Relaxed structures: Fm-3m SnF3(100) on F-43m TbNiSb(100)

1 cell of SnF3(100) on 2 of TbNiSb(100), with [01-1] along [001]; the film is strained by +2.9% and +2.9% in the plane and −0.5% along its normal. The learned potential PET-MAD placed the film on the substrate, for up to three pairs of terminations. DFT then relaxed up to 6 Å on each side of the interface, with the rest of the substrate held and the rest of the film rigid, and the same atoms of each slab alone.

The interface (30 F, 14 Ni, 14 Sb, 10 Sn and 14 Tb atoms), relaxed in r2SCAN+rVV10:
82
Lattice="4.466 4.466 0 -4.466 4.466 0 0 0 56" pbc="T T F"
Ni -2.232 4.469 6.711
Sb -2.236 2.243 7.844
Sb -2.235 6.692 7.842
Tb 0.083 4.469 7.891
Tb 4.379 4.469 7.891
Ni 0 2.236 9.46
Ni 0 6.702 9.46
Tb -2.235 2.24 11.021
Sb 0.006 4.465 11.024
Sb 4.456 4.467 11.024
Tb -2.233 6.692 11.021
Ni -2.233 4.466 12.587
Ni 2.233 4.466 12.587
Tb 0 0 14.166
Sb -2.233 2.233 14.166
Sb 2.233 2.233 14.166
Tb 0 4.466 14.166
Ni 0 2.233 15.745
Ni 0 6.699 15.745
Sb 0 0 17.324
Tb -2.233 2.233 17.324
Tb 2.233 2.233 17.324
Sb 0 4.466 17.324
Ni -2.233 4.466 18.903
Ni 2.233 4.466 18.903
Tb 0 0 20.482
Sb -2.233 2.233 20.482
Sb 2.233 2.233 20.482
Tb 0 4.466 20.482
Ni 0 2.233 22.061
Ni 0 6.699 22.061
Tb -2.215 2.232 23.615
Tb 2.217 2.233 23.612
Sb 0.001 4.487 23.687
Sb 0.001 8.911 23.65
Ni -2.213 4.467 25.208
Ni 2.219 4.466 25.209
Sb -2.144 2.233 26.722
Sb 2.161 2.226 26.714
Tb 0.002 8.742 26.841
Tb 0.007 4.672 26.999
Ni 0.016 2.2 27.948
F -0.029 8.115 29.009
F 0.011 5.244 29.269
Sn 0.131 1.752 30.334
Sn 0.038 6.81 30.539
F -1.94 6.722 30.607
F 1.995 6.764 30.551
F 0.048 8.588 31.492
F 0.051 5.841 32.247
F 0.181 2.363 32.47
F -1.809 2.159 34.461
Sn 0.181 2.292 34.474
F 2.174 2.434 34.475
F 0.045 4.284 34.484
F -4.145 4.771 34.48
Sn 0.188 6.761 34.474
F 0.179 2.291 36.463
F 0.188 6.758 36.807
Sn 0.188 2.295 38.793
F -2.292 2.433 38.795
F 0.321 4.771 38.8
F -1.809 6.625 38.781
Sn 0.181 6.758 38.794
F 0.045 8.75 38.804
F 0.179 6.757 40.783
F 0.188 2.292 41.127
F -1.809 2.159 43.1
Sn 0.181 2.292 43.114
F 2.174 2.434 43.115
F 0.045 4.284 43.124
F -4.145 4.771 43.12
Sn 0.188 6.761 43.113
F 0.154 2.308 45.144
F 0.035 7.013 45.318
F 0.029 0.074 47.125
F 2.441 2.485 47.066
F -0.002 4.978 47.198
Sn 0.163 2.353 47.325
F -2.469 2.496 47.253
Sn 0.014 6.96 47.314
F -0.201 7.117 49.201

The strained slab of Fm-3m SnF3(100) alone (30 F and 10 Sn atoms), relaxed in r2SCAN+rVV10:
40
Lattice="4.466 4.466 0 -4.466 4.466 0 0 0 34.56" pbc="T T F"
F -0.117 7.099 6.902
Sn 0.154 2.424 8.767
Sn 0.023 7.021 8.794
F 0.035 0.142 8.921
F -2.458 2.561 8.893
F 2.44 2.544 8.979
F 0.015 5.04 8.956
F -0.008 7.124 10.779
F 0.175 2.345 10.925
F -1.805 2.186 12.945
F 0.326 0.331 12.965
Sn 0.186 2.318 12.959
F 2.179 2.46 12.96
F 0.049 4.31 12.969
Sn 0.192 6.788 12.958
F 0.183 2.317 14.947
F 0.193 6.785 15.291
Sn 0.192 2.322 17.278
F -2.287 2.46 17.28
F 0.326 4.797 17.285
F -1.804 6.652 17.265
Sn 0.186 6.784 17.279
F 0.049 8.776 17.289
F 0.183 6.784 19.267
F 0.193 2.319 19.611
F 0.326 0.331 21.604
F -1.805 2.186 21.585
Sn 0.186 2.318 21.599
F 2.179 2.46 21.6
F 0.049 4.31 21.608
Sn 0.192 6.788 21.598
F 0.159 2.335 23.628
F 0.04 7.039 23.803
F 0.033 0.1 25.61
F 2.445 2.512 25.55
F -2.464 2.523 25.738
F 0.002 5.004 25.683
Sn 0.168 2.379 25.81
Sn 0.019 6.986 25.798
F -0.196 7.143 27.685
